Relaxed structures from a DFT study of SiH3 adsorbed on Rh(111) precovered with 4.0 Cl per nm²

They can include metastable forms and reference structures, such as a clean host or a free molecule. Learned potentials proposed many of the starting structures, and made any amorphous part.

A slab (Cl4H3Rh64Si), relaxed in rev-vdW-DF2 with the first 32 atoms held:
72
Lattice="10.7803 0 0 -5.3901 9.336 0 0 0 22.5" pbc="T T F"
Rh 0 1.556 6
Rh 2.695 1.556 6
Rh 5.39 1.556 6
Rh 8.085 1.556 6
Rh -1.347 3.89 6
Rh 1.347 3.89 6
Rh 4.043 3.89 6
Rh 6.738 3.89 6
Rh -2.695 6.224 6
Rh 0 6.224 6
Rh 2.695 6.224 6
Rh 5.39 6.224 6
Rh -4.043 8.558 6
Rh -1.348 8.558 6
Rh 1.348 8.558 6
Rh 4.043 8.558 6
Rh 1.347 0.778 8.2
Rh 4.043 0.778 8.2
Rh 6.738 0.778 8.2
Rh 9.433 0.778 8.2
Rh 0 3.112 8.2
Rh 2.695 3.112 8.2
Rh 5.39 3.112 8.2
Rh 8.085 3.112 8.2
Rh -1.347 5.446 8.2
Rh 1.347 5.446 8.2
Rh 4.043 5.446 8.2
Rh 6.738 5.446 8.2
Rh -2.695 7.78 8.2
Rh 0 7.78 8.2
Rh 2.695 7.78 8.2
Rh 5.39 7.78 8.2
Rh 0.014 0 10.413
Rh 2.685 0.001 10.356
Rh 1.338 2.342 10.357
Rh 4.051 2.336 10.385
Rh 6.735 2.341 10.361
Rh 9.411 2.324 10.386
Rh -0.006 4.671 10.365
Rh 2.696 4.655 10.421
Rh 5.38 4.674 10.355
Rh 8.08 4.668 10.43
Rh -1.351 6.999 10.351
Rh 1.349 7.019 10.385
Rh 4.037 7 10.362
Rh 6.732 7.006 10.35
Rh -0.008 9.33 10.381
Rh 2.701 9.328 10.37
Rh 0.01 1.546 12.547
Rh 5.345 1.546 12.53
Rh 2.694 1.571 12.51
Rh 8.07 1.57 12.548
Rh -0.019 6.244 12.538
Rh 5.414 6.23 12.539
Rh 1.32 8.545 12.548
Rh -1.35 8.565 12.535
Rh -1.39 3.903 12.566
Rh 1.363 3.878 12.589
Rh 4.046 3.887 12.582
Rh 6.725 3.929 12.587
Rh -2.688 6.202 12.558
Rh 2.66 6.224 12.61
Rh -4.044 8.585 12.558
Rh 4.058 8.622 12.636
H 1.372 5.543 13.585
Si 4.066 6.978 14.248
H 4.15 8.941 14.218
Cl 6.712 0.713 14.424
Cl -0.073 3.043 14.438
Cl -2.653 7.79 14.425
Cl 5.37 3.823 14.597
H 4.114 6.929 15.743

A slab (Cl4H3Rh64Si), relaxed in rev-vdW-DF2 with the first 32 atoms held:
72
Lattice="10.7803 0 0 -5.3901 9.336 0 0 0 22.5" pbc="T T F"
Rh 0 1.556 6
Rh 2.695 1.556 6
Rh 5.39 1.556 6
Rh 8.085 1.556 6
Rh -1.347 3.89 6
Rh 1.347 3.89 6
Rh 4.043 3.89 6
Rh 6.738 3.89 6
Rh -2.695 6.224 6
Rh 0 6.224 6
Rh 2.695 6.224 6
Rh 5.39 6.224 6
Rh -4.043 8.558 6
Rh -1.348 8.558 6
Rh 1.348 8.558 6
Rh 4.043 8.558 6
Rh 1.347 0.778 8.2
Rh 4.043 0.778 8.2
Rh 6.738 0.778 8.2
Rh 9.433 0.778 8.2
Rh 0 3.112 8.2
Rh 2.695 3.112 8.2
Rh 5.39 3.112 8.2
Rh 8.085 3.112 8.2
Rh -1.347 5.446 8.2
Rh 1.347 5.446 8.2
Rh 4.043 5.446 8.2
Rh 6.738 5.446 8.2
Rh -2.695 7.78 8.2
Rh 0 7.78 8.2
Rh 2.695 7.78 8.2
Rh 5.39 7.78 8.2
Rh 6.733 2.337 10.341
Rh 0 0.019 10.378
Rh 2.698 -0.001 10.4
Rh 5.391 0.012 10.367
Rh 1.353 2.34 10.358
Rh 4.046 2.349 10.387
Rh 9.427 2.333 10.359
Rh -2.692 4.661 10.391
Rh 0.003 4.689 10.381
Rh 2.669 4.655 10.393
Rh 5.39 4.687 10.403
Rh -1.347 7.006 10.351
Rh 1.35 6.999 10.364
Rh 4.038 6.996 10.368
Rh 6.731 7.003 10.351
Rh 2.7 9.322 10.409
Rh -0.007 1.546 12.532
Rh 2.704 1.543 12.519
Rh 8.076 1.55 12.548
Rh -1.379 3.922 12.533
Rh -2.697 6.217 12.512
Rh -0.031 6.235 12.544
Rh 5.432 6.226 12.548
Rh -4.003 8.581 12.549
Rh 1.356 8.578 12.543
Rh 5.387 1.571 12.556
Rh 4.107 3.866 12.649
Rh 6.758 3.899 12.562
Rh 2.703 6.304 12.616
Rh -1.385 8.586 12.55
Rh 4.042 8.589 12.554
Rh 1.33 3.879 12.654
H 4.429 3.891 14.242
H 2.758 6.629 14.206
Si 2.732 4.721 14.266
Cl -0.071 7.826 14.421
Cl 5.471 7.846 14.43
Cl 6.813 2.248 14.478
Cl -0.204 3.002 14.458
H 2.605 4.666 15.75

A slab (Cl4H3Rh64Si), relaxed in rev-vdW-DF2 with the first 32 atoms held:
72
Lattice="10.7803 0 0 -5.3901 9.336 0 0 0 22.5" pbc="T T F"
Rh 0 1.556 6
Rh 2.695 1.556 6
Rh 5.39 1.556 6
Rh 8.085 1.556 6
Rh -1.347 3.89 6
Rh 1.347 3.89 6
Rh 4.043 3.89 6
Rh 6.738 3.89 6
Rh -2.695 6.224 6
Rh 0 6.224 6
Rh 2.695 6.224 6
Rh 5.39 6.224 6
Rh -4.043 8.558 6
Rh -1.348 8.558 6
Rh 1.348 8.558 6
Rh 4.043 8.558 6
Rh 1.347 0.778 8.2
Rh 4.043 0.778 8.2
Rh 6.738 0.778 8.2
Rh 9.433 0.778 8.2
Rh 0 3.112 8.2
Rh 2.695 3.112 8.2
Rh 5.39 3.112 8.2
Rh 8.085 3.112 8.2
Rh -1.347 5.446 8.2
Rh 1.347 5.446 8.2
Rh 4.043 5.446 8.2
Rh 6.738 5.446 8.2
Rh -2.695 7.78 8.2
Rh 0 7.78 8.2
Rh 2.695 7.78 8.2
Rh 5.39 7.78 8.2
Rh 5.379 0.006 10.348
Rh -0.003 0.01 10.371
Rh 1.342 2.329 10.403
Rh 4.039 2.332 10.38
Rh 6.732 2.325 10.391
Rh -1.348 2.353 10.373
Rh -2.697 4.674 10.352
Rh 0.001 4.669 10.364
Rh 2.694 4.661 10.368
Rh 5.399 4.682 10.354
Rh -4.037 6.998 10.376
Rh -1.356 7.013 10.368
Rh 1.329 6.995 10.392
Rh 4.032 7.003 10.354
Rh -2.712 9.318 10.393
Rh 2.7 9.328 10.393
Rh -1.376 3.899 12.529
Rh 6.696 3.894 12.507
Rh -2.719 6.235 12.538
Rh 0.013 6.239 12.547
Rh 2.674 6.231 12.524
Rh 5.377 6.181 12.533
Rh 4 8.529 12.537
Rh -0.052 1.582 12.606
Rh 2.698 1.553 12.616
Rh 5.405 1.561 12.583
Rh 8.076 1.584 12.553
Rh 4.084 3.919 12.573
Rh -4.027 8.541 12.58
Rh -1.351 8.585 12.556
Rh 1.344 8.55 12.561
Rh 1.32 3.93 12.655
H 1.421 0.797 13.552
Si 2.791 3.151 14.282
H 1.13 4.034 14.27
Cl -1.424 5.557 14.427
Cl 5.326 7.642 14.424
Cl 0.049 9.302 14.466
Cl 9.313 1.646 14.584
H 2.813 3.102 15.777
